Relaxed surfaces of GdPb3 (Pm-3m)

Miller indices refer to the conventional cell with roughly a = 4.8 Å. A slab's termination, or an adsorbate's site, needn't be the most stable one. Unless it was free, the lattice is the bulk crystal's, which may come from another functional.

A (111) slab (8 Gd and 24 Pb atoms), relaxed in r2SCAN:
32
Lattice="6.8811 0 0 0 11.9185 0 0 0 23.8076" pbc="T T F"
Pb 1.784 1.026 7.618
Pb 5.097 1.026 7.618
Pb 3.441 3.894 7.613
Pb 1.656 6.985 7.618
Pb 5.225 6.985 7.618
Pb 0 9.854 7.613
Gd 0 3.969 8.003
Gd 3.441 9.928 8.003
Pb 0 1.935 10.461
Pb 1.77 5 10.451
Pb 5.111 5 10.451
Pb 3.441 7.894 10.461
Pb 1.67 10.959 10.451
Pb 5.211 10.959 10.451
Gd 3.441 1.995 10.662
Gd 0 7.954 10.662
Gd 3.441 5.951 13.146
Gd 0 11.91 13.146
Pb 3.441 0.051 13.347
Pb 0 6.011 13.347
Pb 1.77 2.946 13.357
Pb 5.111 2.946 13.357
Pb 1.67 8.905 13.357
Pb 5.211 8.905 13.357
Gd 0 3.977 15.805
Gd 3.441 9.936 15.805
Pb 1.656 0.961 16.19
Pb 5.225 0.961 16.19
Pb 3.441 4.051 16.195
Pb 1.784 6.92 16.19
Pb 5.097 6.92 16.19
Pb 0 10.011 16.195

A (110) slab (8 Gd and 24 Pb atoms, net moment 0.3 μB), relaxed in r2SCAN:
32
Lattice="6.8811 0 0 0 9.7314 0 0 0 29.1422" pbc="T T F"
Pb 0 0 7.882
Gd 3.441 0 8.259
Pb 1.617 2.476 9.339
Pb 5.264 2.476 9.339
Pb 1.617 7.255 9.339
Pb 5.264 7.255 9.339
Pb 3.441 4.866 11.025
Gd 0 4.866 11.143
Pb 3.441 0 11.301
Gd 0 0 11.399
Pb 1.737 2.474 12.824
Pb 5.144 2.474 12.824
Pb 1.737 7.258 12.824
Pb 5.144 7.258 12.824
Pb 0 4.866 14.498
Pb 0 0 14.644
Gd 3.441 0 14.58
Gd 3.441 4.866 14.562
Pb 1.737 2.392 16.318
Pb 5.144 2.392 16.318
Pb 1.737 7.339 16.318
Pb 5.144 7.339 16.318
Gd 0 4.866 17.743
Pb 3.441 4.866 17.842
Gd 0 0 17.999
Pb 3.441 0 18.117
Pb 1.617 2.39 19.803
Pb 5.264 2.39 19.803
Pb 1.617 7.342 19.803
Pb 5.264 7.342 19.803
Gd 3.441 4.866 20.883
Pb 0 4.866 21.26

A (331) slab (20 Gd and 60 Pb atoms), relaxed in r2SCAN:
80
Lattice="13.7622 0 0 3.4406 14.9971 0 0 0 25.4264" pbc="T T F"
Pb 1.609 3.63 7.748
Pb 5.248 3.632 7.747
Pb 8.49 3.63 7.748
Pb 12.129 3.632 7.747
Pb 3.425 11.051 7.711
Pb 10.306 11.051 7.711
Gd 6.867 11.125 8.164
Gd 13.748 11.125 8.164
Pb 3.428 6.286 8.651
Pb 10.309 6.286 8.651
Pb 8.708 13.747 8.713
Pb 15.589 13.747 8.713
Pb 5.038 13.75 8.721
Pb 11.919 13.75 8.721
Gd 6.87 6.337 9.267
Gd 13.751 6.337 9.267
Pb 3.431 1.591 9.668
Pb 10.313 1.591 9.668
Pb 5.064 9.037 9.873
Pb 8.681 9.034 9.863
Pb 11.945 9.037 9.873
Pb 15.562 9.034 9.863
Gd 6.87 1.473 9.966
Gd 13.751 1.473 9.966
Pb 1.798 4.302 10.978
Pb 5.077 4.304 10.986
Pb 8.679 4.302 10.978
Pb 11.958 4.304 10.986
Pb 6.875 11.843 11.125
Pb 13.756 11.843 11.125
Gd 3.427 11.747 11.218
Gd 10.308 11.747 11.218
Pb 5.178 14.618 12.067
Pb 8.579 14.621 12.068
Pb 12.059 14.618 12.067
Pb 15.461 14.621 12.068
Gd 3.439 7.106 12.228
Gd 10.321 7.106 12.228
Pb 6.881 7.16 12.298
Pb 13.762 7.16 12.298
Pb 6.881 2.312 13.128
Pb 13.762 2.312 13.128
Gd 3.442 2.366 13.198
Gd 10.323 2.366 13.198
Pb 8.623 9.848 13.358
Pb 15.505 9.848 13.358
Pb 5.144 9.851 13.359
Pb 12.025 9.851 13.359
Gd 6.895 12.722 14.208
Gd 13.776 12.722 14.208
Pb 3.447 12.626 14.302
Pb 10.328 12.626 14.302
Pb 1.804 5.168 14.441
Pb 5.083 5.17 14.449
Pb 8.685 5.168 14.441
Pb 11.964 5.17 14.449
Gd 6.892 7.999 15.46
Gd 13.774 7.999 15.46
Pb 1.817 0.435 15.554
Pb 5.081 0.438 15.563
Pb 8.698 0.435 15.554
Pb 11.962 0.438 15.563
Pb 3.45 7.881 15.758
Pb 10.331 7.881 15.758
Gd 6.892 3.135 16.16
Gd 13.773 3.135 16.16
Pb 5.284 10.719 16.706
Pb 8.495 10.722 16.714
Pb 12.165 10.719 16.706
Pb 15.376 10.722 16.714
Pb 3.453 3.186 16.775
Pb 10.334 3.186 16.775
Gd 3.455 13.344 17.263
Gd 10.336 13.344 17.263
Pb 1.633 5.84 17.679
Pb 5.272 5.842 17.678
Pb 8.514 5.84 17.679
Pb 12.153 5.842 17.678
Pb 6.897 13.418 17.715
Pb 13.778 13.418 17.715

A (211) slab (12 Gd and 36 Pb atoms), relaxed in r2SCAN:
48
Lattice="6.8811 0 0 0 16.8552 0 0 0 27.2985" pbc="T T F"
Pb 1.714 16.794 7.697
Pb 5.167 16.794 7.697
Pb 3.441 2.513 8.572
Pb 3.441 11.035 8.777
Gd 0 2.732 9.062
Gd 0 11.241 9.154
Pb 1.773 13.992 9.48
Pb 5.109 13.992 9.48
Pb 1.703 5.599 9.577
Pb 5.178 5.599 9.577
Pb 0 8.258 10.478
Pb 0 16.687 10.577
Gd 3.441 8.281 10.838
Gd 3.441 16.689 10.827
Pb 1.769 2.772 11.687
Pb 5.112 2.772 11.687
Pb 1.778 11.214 11.72
Pb 5.103 11.214 11.72
Pb 3.441 5.522 12.531
Pb 3.441 14.008 12.599
Gd 0 5.635 12.73
Gd 0 14.026 12.699
Pb 1.72 0 13.649
Pb 5.161 0 13.649
Pb 1.72 8.428 13.649
Pb 5.161 8.428 13.649
Gd 3.441 2.83 14.599
Gd 3.441 11.221 14.567
Pb 0 2.848 14.699
Pb 0 11.334 14.767
Pb 1.663 5.642 15.578
Pb 5.219 5.642 15.578
Pb 1.671 14.085 15.611
Pb 5.21 14.085 15.611
Gd 0 0.167 16.472
Gd 0 8.575 16.46
Pb 3.441 0.169 16.721
Pb 3.441 8.599 16.82
Pb 1.737 11.258 17.721
Pb 5.144 11.258 17.721
Pb 1.668 2.864 17.818
Pb 5.213 2.864 17.818
Gd 3.441 5.615 18.144
Gd 3.441 14.123 18.236
Pb 0 5.822 18.521
Pb 0 14.343 18.726
Pb 1.726 0.062 19.602
Pb 5.155 0.062 19.602
